Relaxed structures from a DFT study of Ni on Si's site at the Frank partial of interstitial type in Si (Fd-3m)

They can include metastable forms and reference structures, such as a clean host or a free molecule. Learned potentials proposed many of the starting structures, and made any amorphous part.

The defect in the dipole's cell (NiSi623, charge -1, net moment 1 μB), relaxed in r2SCAN:
624
Lattice="20.0514 -20.3168 -0.0005 20.2121 20.3168 -0.0013 0 0 15.3992" pbc="T T T"
Si 25.356 -12.395 0.018
Si 18.654 -9.757 0.019
Si 14.121 -9.16 0.008
Si 20.904 -9.006 0.036
Si 14.141 -6.769 0.044
Si 25.576 6.787 0.035
Si 18.799 9.021 0.035
Si 25.585 9.18 0
Si 21.048 9.771 0.015
Si 14.328 12.406 0.018
Si 25.375 -10.052 0.052
Si 27.659 -9.523 0.092
Si 27.659 -7.141 0.102
Si 20.938 -6.653 0.071
Si 29.919 -6.55 0.106
Si 23.221 -5.963 0.086
Si 16.377 -5.896 0.065
Si 29.955 -4.157 0.126
Si 23.285 -3.583 0.118
Si 16.394 -3.516 0.113
Si 25.586 -2.885 0.13
Si 11.803 -2.812 0.12
Si 18.676 -2.736 0.118
Si 21.057 2.749 0.115
Si 27.943 2.859 0.111
Si 23.339 3.527 0.101
Si 16.459 3.603 0.132
Si 23.342 5.91 0.057
Si 16.499 5.98 0.093
Si 9.777 6.559 0.126
Si 18.779 6.669 0.071
Si 12.042 7.141 0.112
Si 12.037 9.523 0.092
Si 14.32 10.061 0.053
Si 25.725 -0.463 0.201
Si 18.735 -0.365 0.18
Si 21.018 0.376 0.173
Si 14.171 2.893 0.162
Si 9.757 4.162 0.174
Si 28.063 0.369 0.317
Si 14.181 0.472 0.275
Si 11.917 -0.295 0.427
Si 31.414 1.364 1.408
Si 8.289 -1.337 1.476
Si 6 -1.136 1.603
Si 35.782 -1.939 1.747
Si 33.665 -1.106 1.657
Si 5.941 1.126 1.66
Si 33.678 1.163 1.671
Si 3.83 1.954 1.746
Si 37.777 1.978 1.741
Si 22.064 18.351 1.739
Si 19.716 -19.146 1.759
Si 17.55 -15.996 1.847
Si 6.382 -4.764 1.843
Si 8.502 -3.632 1.842
Si 22.122 16.009 1.839
Si 19.913 19.158 1.759
Si 24.112 -16.064 1.874
Si 19.746 -15.205 1.863
Si 26.441 -13.254 1.942
Si 13.091 -13.195 1.88
Si 19.752 -12.873 1.902
Si 15.27 -12.221 1.896
Si 21.987 -12.145 1.92
Si 15.281 -9.866 1.93
Si 10.813 -9.568 1.897
Si 17.509 -9.012 1.948
Si 10.859 -7.19 1.892
Si 33.317 -4.718 1.891
Si 35.614 -4.243 1.875
Si 31.222 3.647 1.866
Si 6.358 4.737 1.9
Si 33.31 4.8 1.857
Si 28.849 7.223 1.893
Si 22.198 9.031 1.942
Si 28.891 9.6 1.895
Si 24.426 9.89 1.922
Si 17.7 12.157 1.918
Si 24.43 12.248 1.887
Si 19.935 12.885 1.898
Si 26.613 13.226 1.868
Si 13.247 13.272 1.942
Si 19.927 15.217 1.857
Si 28.742 -10.442 2.021
Si 22.015 -9.808 1.958
Si 24.29 -9.18 1.978
Si 30.998 -7.49 2.018
Si 24.321 -6.816 2.009
Si 17.531 -6.65 1.985
Si 26.601 -6.198 2.029
Si 12.982 -6.029 1.972
Si 19.796 -5.875 1.999
Si 12.973 -3.593 2.035
Si 19.838 -3.511 2.035
Si 22.133 -2.782 2.043
Si 15.236 -2.735 2.045
Si 24.506 2.748 2.027
Si 19.898 3.528 2.035
Si 26.756 3.621 2.019
Si 19.924 5.893 1.998
Si 26.733 6.056 1.966
Si 13.109 6.205 2.04
Si 22.187 6.668 1.978
Si 15.39 6.827 2.014
Si 8.694 7.495 2.036
Si 15.409 9.192 1.979
Si 17.684 9.821 1.957
Si 10.955 10.447 2.018
Si 26.659 -3.79 2.056
Si 28.936 -3.14 2.09
Si 22.205 -0.406 2.079
Si 24.506 0.346 2.094
Si 17.587 0.421 2.111
Si 17.607 2.798 2.057
Si 10.792 3.154 2.134
Si 13.073 3.798 2.077
Si 15.316 -0.34 2.17
Si 28.93 -0.698 2.368
Si 10.872 0.716 2.429
Si 8.815 -0.067 3.34
Si 30.932 0.141 3.331
Si 5.019 -1.925 3.551
Si 32.551 -1.561 3.627
Si 7.137 1.595 3.583
Si 34.664 1.949 3.596
Si 20.737 -18.345 3.69
Si 2.861 -1.159 3.655
Si 36.805 -1.143 3.671
Si 2.825 1.155 3.67
Si 36.807 1.172 3.677
Si 18.896 18.357 3.688
Si 20.823 -16.002 3.783
Si 23.041 -15.265 3.802
Si 16.466 -15.223 3.782
Si 23.077 -12.951 3.843
Si 16.434 -12.901 3.818
Si 18.646 -12.096 3.832
Si 11.96 -10.226 3.823
Si 9.709 -6.536 3.807
Si 5.177 -4.214 3.759
Si 9.726 -4.146 3.791
Si 32.256 -3.853 3.82
Si 7.441 3.879 3.822
Si 29.985 4.179 3.791
Si 34.512 4.241 3.772
Si 29.995 6.565 3.808
Si 32.128 7.728 3.804
Si 27.743 10.256 3.82
Si 21.048 12.112 3.826
Si 27.784 12.62 3.799
Si 23.261 12.922 3.809
Si 16.61 12.961 3.841
Si 23.22 15.244 3.769
Si 16.636 15.275 3.8
Si 18.852 16.013 3.779
Si 25.357 -12.393 3.867
Si 25.376 -10.049 3.901
Si 18.655 -9.755 3.869
Si 27.661 -9.52 3.942
Si 14.121 -9.16 3.857
Si 20.903 -9.007 3.886
Si 14.141 -6.768 3.893
Si 20.933 -6.655 3.921
Si 23.213 -5.967 3.936
Si 16.378 -5.895 3.914
Si 23.337 3.526 3.945
Si 23.34 5.909 3.905
Si 16.499 5.98 3.942
Si 18.78 6.669 3.92
Si 25.571 6.793 3.886
Si 18.8 9.021 3.884
Si 25.583 9.185 3.852
Si 12.038 9.524 3.94
Si 21.049 9.771 3.864
Si 14.322 10.058 3.903
Si 14.331 12.402 3.865
Si 27.662 -7.137 3.952
Si 29.925 -6.551 3.959
Si 29.946 -4.153 3.993
Si 23.267 -3.59 3.969
Si 16.396 -3.515 3.961
Si 25.556 -2.882 3.985
Si 11.803 -2.812 3.97
Si 18.678 -2.736 3.964
Si 18.745 -0.364 4.019
Si 21.035 0.376 4.002
Si 21.057 2.75 3.961
Si 27.92 2.834 3.953
Si 14.171 2.893 4.01
Si 16.459 3.603 3.98
Si 9.755 4.161 4.024
Si 9.777 6.558 3.976
Si 12.041 7.141 3.961
Si 25.571 -0.458 4.083
Si 14.181 0.472 4.122
Si 27.834 0.312 4.208
Si 11.917 -0.296 4.275
Si 8.282 -1.338 5.328
Si 31.397 1.366 5.341
Si 5.992 -1.135 5.457
Si 5.932 1.126 5.514
Si 33.681 1.16 5.497
Si 19.739 -19.147 5.621
Si 35.84 -1.941 5.616
Si 33.736 -1.102 5.563
Si 3.817 1.952 5.604
Si 37.809 1.98 5.611
Si 22.064 18.351 5.591
Si 19.913 19.158 5.613
Si 24.109 -16.065 5.725
Si 17.557 -15.994 5.701
Si 19.751 -15.204 5.715
Si 13.083 -13.201 5.728
Si 15.266 -12.228 5.746
Si 10.813 -9.569 5.747
Si 10.859 -7.191 5.741
Si 6.381 -4.764 5.695
Si 33.328 -4.727 5.745
Si 35.622 -4.243 5.725
Si 8.501 -3.632 5.693
Si 31.195 3.661 5.701
Si 6.356 4.737 5.749
Si 33.31 4.792 5.705
Si 28.846 7.219 5.74
Si 28.89 9.597 5.744
Si 24.428 12.25 5.739
Si 19.936 12.885 5.748
Si 26.613 13.227 5.721
Si 19.929 15.217 5.709
Si 22.123 16.009 5.689
Si 26.44 -13.254 5.792
Si 19.754 -12.872 5.754
Si 21.988 -12.145 5.771
Si 15.277 -9.871 5.78
Si 22.014 -9.809 5.808
Si 24.289 -9.182 5.828
Si 17.506 -9.016 5.798
Si 17.526 -6.654 5.835
Si 12.983 -6.029 5.822
Si 19.789 -5.88 5.849
Si 19.923 5.892 5.847
Si 26.727 6.049 5.813
Si 22.186 6.667 5.827
Si 22.198 9.031 5.792
Si 15.41 9.19 5.829
Si 17.686 9.819 5.807
Si 24.425 9.893 5.774
Si 17.702 12.155 5.769
Si 13.252 13.263 5.791
Si 28.742 -10.443 5.87
Si 31.001 -7.493 5.87
Si 24.315 -6.818 5.859
Si 26.595 -6.201 5.879
Si 26.636 -3.792 5.906
Si 12.974 -3.593 5.884
Si 19.827 -3.516 5.886
Si 22.117 -2.786 5.896
Si 15.238 -2.735 5.893
Si 22.151 -0.409 5.946
Si 24.485 2.748 5.88
Si 17.607 2.798 5.906
Si 19.897 3.527 5.883
Si 26.744 3.61 5.866
Si 13.074 3.797 5.926
Si 13.111 6.204 5.888
Si 15.391 6.825 5.864
Si 8.693 7.494 5.885
Si 10.956 10.443 5.868
Si 28.913 -3.148 5.951
Si 15.319 -0.34 6.016
Si 17.591 0.421 5.954
Si 24.42 0.35 5.981
Si 10.793 3.153 5.983
Si 28.835 -0.706 6.222
Si 10.876 0.715 6.277
Si 8.82 -0.067 7.186
Si 30.86 0.085 7.191
Si 5.009 -1.923 7.405
Si 7.143 1.595 7.428
Si 34.644 1.947 7.446
Si 32.527 -1.578 7.474
Si 2.848 -1.159 7.514
Si 36.826 -1.14 7.546
Si 2.816 1.154 7.535
Si 36.795 1.173 7.524
Si 20.725 -18.347 7.565
Si 20.82 -16.004 7.638
Si 16.463 -15.227 7.633
Si 5.175 -4.212 7.611
Si 9.728 -4.147 7.641
Si 29.969 4.173 7.643
Si 34.507 4.238 7.625
Si 27.786 12.615 7.65
Si 23.218 15.246 7.622
Si 18.853 16.013 7.631
Si 18.911 18.357 7.553
Si 23.039 -15.267 7.654
Si 23.075 -12.953 7.694
Si 16.43 -12.905 7.668
Si 25.355 -12.396 7.718
Si 18.643 -12.099 7.682
Si 11.958 -10.23 7.673
Si 18.652 -9.758 7.72
Si 14.119 -9.163 7.708
Si 20.9 -9.01 7.736
Si 14.139 -6.771 7.744
Si 9.71 -6.538 7.657
Si 32.249 -3.871 7.667
Si 7.441 3.879 7.67
Si 29.99 6.562 7.657
Si 25.57 6.789 7.735
Si 32.125 7.723 7.655
Si 18.799 9.021 7.736
Si 25.583 9.182 7.701
Si 21.048 9.771 7.715
Si 27.745 10.25 7.672
Si 21.047 12.113 7.678
Si 14.334 12.4 7.718
Si 23.259 12.924 7.661
Si 16.613 12.96 7.692
Si 16.638 15.275 7.653
Si 25.373 -10.052 7.751
Si 27.658 -9.524 7.791
Si 27.657 -7.142 7.801
Si 20.928 -6.659 7.771
Si 29.92 -6.56 7.808
Si 23.207 -5.972 7.787
Si 16.374 -5.898 7.764
Si 29.938 -4.163 7.844
Si 23.254 -3.595 7.82
Si 16.391 -3.517 7.812
Si 25.539 -2.888 7.839
Si 11.805 -2.812 7.82
Si 18.671 -2.738 7.816
Si 21.047 2.75 7.813
Si 27.902 2.826 7.804
Si 23.326 3.529 7.799
Si 16.461 3.602 7.83
Si 23.336 5.911 7.757
Si 16.5 5.979 7.793
Si 9.777 6.557 7.825
Si 18.78 6.668 7.771
Si 12.043 7.138 7.809
Si 12.04 9.519 7.788
Si 14.323 10.056 7.753
Si 25.531 -0.464 7.938
Si 18.724 -0.366 7.876
Si 21 0.377 7.865
Si 14.172 2.893 7.86
Si 9.756 4.16 7.873
Si 14.187 0.471 7.972
Si 11.921 -0.296 8.124
Si 27.788 0.301 8.071
Si 8.289 -1.337 9.174
Si 31.367 1.355 9.182
Si 6 -1.135 9.303
Si 33.65 1.157 9.343
Si 33.7 -1.105 9.421
Si 5.945 1.126 9.361
Si 19.692 -19.146 9.488
Si 6.382 -4.764 9.543
Si 8.502 -3.632 9.542
Si 35.811 -1.938 9.47
Si 3.834 1.953 9.45
Si 37.745 1.972 9.49
Si 31.188 3.651 9.545
Si 22.12 16.011 9.542
Si 22.052 18.353 9.454
Si 19.897 19.158 9.488
Si 24.112 -16.064 9.575
Si 17.544 -16 9.557
Si 19.742 -15.21 9.567
Si 26.441 -13.255 9.642
Si 13.08 -13.207 9.579
Si 19.747 -12.877 9.605
Si 15.262 -12.232 9.597
Si 21.983 -12.149 9.622
Si 15.275 -9.874 9.63
Si 10.812 -9.574 9.598
Si 17.503 -9.019 9.648
Si 10.859 -7.194 9.591
Si 33.326 -4.73 9.597
Si 35.618 -4.243 9.574
Si 6.358 4.737 9.599
Si 33.303 4.783 9.558
Si 28.85 7.205 9.599
Si 22.198 9.03 9.643
Si 28.892 9.587 9.597
Si 24.425 9.89 9.623
Si 17.699 12.158 9.623
Si 24.429 12.248 9.588
Si 19.934 12.886 9.601
Si 26.613 13.227 9.568
Si 13.251 13.26 9.642
Si 19.926 15.219 9.563
Si 28.741 -10.446 9.719
Si 22.009 -9.814 9.658
Si 24.285 -9.187 9.678
Si 31.003 -7.506 9.715
Si 24.31 -6.824 9.708
Si 17.524 -6.657 9.686
Si 26.59 -6.208 9.728
Si 12.982 -6.031 9.673
Si 19.786 -5.883 9.7
Si 12.973 -3.594 9.735
Si 19.822 -3.519 9.738
Si 22.11 -2.79 9.749
Si 15.237 -2.736 9.746
Si 24.477 2.746 9.731
Si 19.896 3.527 9.738
Si 26.735 3.607 9.721
Si 19.923 5.892 9.7
Si 26.725 6.045 9.664
Si 13.111 6.205 9.739
Si 22.186 6.667 9.681
Si 15.391 6.826 9.715
Si 8.694 7.492 9.735
Si 15.409 9.191 9.682
Si 17.685 9.821 9.658
Si 10.957 10.435 9.714
Si 26.63 -3.802 9.753
Si 28.905 -3.158 9.796
Si 22.133 -0.412 9.799
Si 24.395 0.347 9.835
Si 17.588 0.421 9.815
Si 17.606 2.798 9.759
Si 10.794 3.153 9.833
Si 13.074 3.797 9.776
Si 15.317 -0.34 9.871
Si 28.824 -0.716 10.054
Si 10.878 0.715 10.126
Si 8.822 -0.069 11.036
Si 30.821 0.111 11.057
Si 5.023 -1.925 11.251
Si 32.485 -1.567 11.34
Si 7.147 1.595 11.28
Si 20.74 -18.346 11.398
Si 2.866 -1.159 11.359
Si 36.758 -1.145 11.425
Si 2.829 1.154 11.373
Si 36.698 1.169 11.405
Si 34.512 1.915 11.358
Si 18.861 18.362 11.417
Si 20.822 -16.004 11.486
Si 23.04 -15.266 11.503
Si 16.444 -15.239 11.485
Si 23.075 -12.953 11.543
Si 16.419 -12.915 11.52
Si 18.634 -12.106 11.533
Si 11.96 -10.233 11.524
Si 9.709 -6.537 11.505
Si 5.177 -4.214 11.459
Si 9.728 -4.147 11.49
Si 32.246 -3.867 11.515
Si 7.443 3.88 11.521
Si 29.978 4.138 11.504
Si 34.484 4.218 11.485
Si 30.002 6.539 11.514
Si 32.125 7.718 11.508
Si 27.744 10.252 11.519
Si 21.048 12.112 11.527
Si 27.785 12.617 11.497
Si 23.261 12.922 11.509
Si 16.606 12.965 11.545
Si 23.22 15.244 11.47
Si 16.629 15.281 11.508
Si 18.844 16.016 11.484
Si 25.354 -12.397 11.567
Si 25.372 -10.055 11.601
Si 18.647 -9.764 11.57
Si 27.657 -9.528 11.64
Si 14.119 -9.164 11.558
Si 20.896 -9.015 11.586
Si 27.657 -7.149 11.649
Si 14.14 -6.772 11.594
Si 20.926 -6.663 11.621
Si 29.922 -6.58 11.649
Si 23.204 -5.977 11.637
Si 16.375 -5.898 11.616
Si 27.901 2.81 11.647
Si 23.339 5.91 11.609
Si 16.499 5.98 11.643
Si 18.779 6.668 11.622
Si 25.573 6.788 11.587
Si 18.799 9.02 11.585
Si 25.584 9.181 11.55
Si 12.038 9.521 11.641
Si 21.048 9.771 11.565
Si 14.321 10.06 11.604
Si 14.327 12.406 11.574
Si 29.941 -4.194 11.674
Si 23.253 -3.602 11.67
Si 16.393 -3.517 11.664
Si 25.538 -2.9 11.689
Si 11.803 -2.812 11.67
Si 18.674 -2.737 11.67
Si 18.733 -0.365 11.734
Si 21.016 0.376 11.731
Si 21.053 2.749 11.668
Si 14.171 2.893 11.711
Si 23.333 3.527 11.657
Si 16.459 3.603 11.682
Si 9.757 4.161 11.723
Si 9.778 6.558 11.675
Si 12.043 7.14 11.66
Si 25.515 -0.481 11.776
Si 14.183 0.472 11.824
Si 27.759 0.284 11.891
Si 11.919 -0.296 11.975
Si 8.291 -1.338 13.025
Si 6.002 -1.136 13.153
Si 5.944 1.126 13.21
Si 31.09 1.186 13.231
Si 19.718 -19.148 13.313
Si 35.708 -1.921 13.349
Si 33.444 1.141 13.257
Si 3.832 1.954 13.297
Si 37.778 1.974 13.302
Si 22.066 18.35 13.29
Si 19.916 19.158 13.316
Si 24.112 -16.064 13.424
Si 17.548 -16 13.401
Si 19.744 -15.207 13.414
Si 13.069 -13.225 13.433
Si 15.253 -12.239 13.448
Si 10.813 -9.571 13.446
Si 10.859 -7.192 13.44
Si 6.383 -4.765 13.393
Si 35.602 -4.234 13.427
Si 8.502 -3.633 13.392
Si 33.559 -1.118 13.353
Si 31.157 3.566 13.421
Si 6.358 4.737 13.449
Si 33.27 4.757 13.411
Si 28.853 7.213 13.441
Si 28.892 9.593 13.441
Si 24.43 12.248 13.437
Si 19.934 12.885 13.448
Si 26.614 13.226 13.418
Si 19.926 15.217 13.409
Si 22.121 16.008 13.389
Si 26.44 -13.255 13.492
Si 19.749 -12.875 13.453
Si 21.984 -12.148 13.47
Si 15.273 -9.879 13.48
Si 22.012 -9.812 13.508
Si 24.287 -9.186 13.528
Si 17.502 -9.019 13.498
Si 17.526 -6.656 13.536
Si 12.982 -6.03 13.522
Si 33.31 -4.712 13.461
Si 19.924 5.892 13.549
Si 26.735 6.047 13.512
Si 22.187 6.668 13.53
Si 22.198 9.031 13.492
Si 15.408 9.192 13.531
Si 17.684 9.82 13.507
Si 24.426 9.89 13.472
Si 17.699 12.156 13.47
Si 13.241 13.275 13.496
Si 28.741 -10.445 13.57
Si 30.996 -7.499 13.573
Si 24.316 -6.823 13.557
Si 26.596 -6.21 13.576
Si 19.79 -5.88 13.551
Si 26.652 -3.806 13.595
Si 12.973 -3.593 13.584
Si 19.831 -3.515 13.589
Si 28.932 -3.165 13.603
Si 22.123 -2.786 13.602
Si 15.236 -2.735 13.596
Si 24.501 2.743 13.585
Si 17.606 2.798 13.609
Si 19.897 3.528 13.589
Si 26.759 3.609 13.572
Si 13.073 3.798 13.627
Si 13.11 6.205 13.59
Si 15.39 6.827 13.565
Si 8.694 7.493 13.585
Si 10.955 10.441 13.568
Si 28.985 -0.722 13.73
Si 22.175 -0.409 13.664
Si 15.316 -0.34 13.722
Si 24.459 0.343 13.707
Si 17.586 0.421 13.665
Si 10.793 3.154 13.683
Si 10.876 0.716 13.976
Si 8.821 -0.068 14.887
Si 5.02 -1.925 15.1
Ni 30.495 0.125 15.112
Si 7.146 1.595 15.129
Si 34.59 1.927 15.127
Si 20.737 -18.345 15.24
Si 32.222 -1.45 15.24
Si 2.863 -1.159 15.205
Si 36.802 -1.145 15.231
Si 2.826 1.154 15.22
Si 36.755 1.169 15.205
Si 18.893 18.356 15.24
Si 20.822 -16.003 15.333
Si 16.451 -15.232 15.328
Si 5.177 -4.214 15.308
Si 9.728 -4.147 15.34
Si 34.496 4.223 15.32
Si 27.786 12.616 15.347
Si 23.22 15.244 15.319
Si 16.629 15.279 15.35
Si 18.846 16.013 15.329
Si 23.041 -15.266 15.351
Si 23.076 -12.952 15.392
Si 16.428 -12.908 15.366
Si 18.64 -12.099 15.381
Si 11.961 -10.225 15.373
Si 9.71 -6.537 15.355
Si 32.26 -3.793 15.377
Si 7.442 3.88 15.371
Si 29.997 4.191 15.365
Si 30.002 6.572 15.362
Si 32.128 7.731 15.359
Si 27.746 10.251 15.367
Si 21.048 12.113 15.376
Si 23.261 12.922 15.358
Si 16.607 12.964 15.39
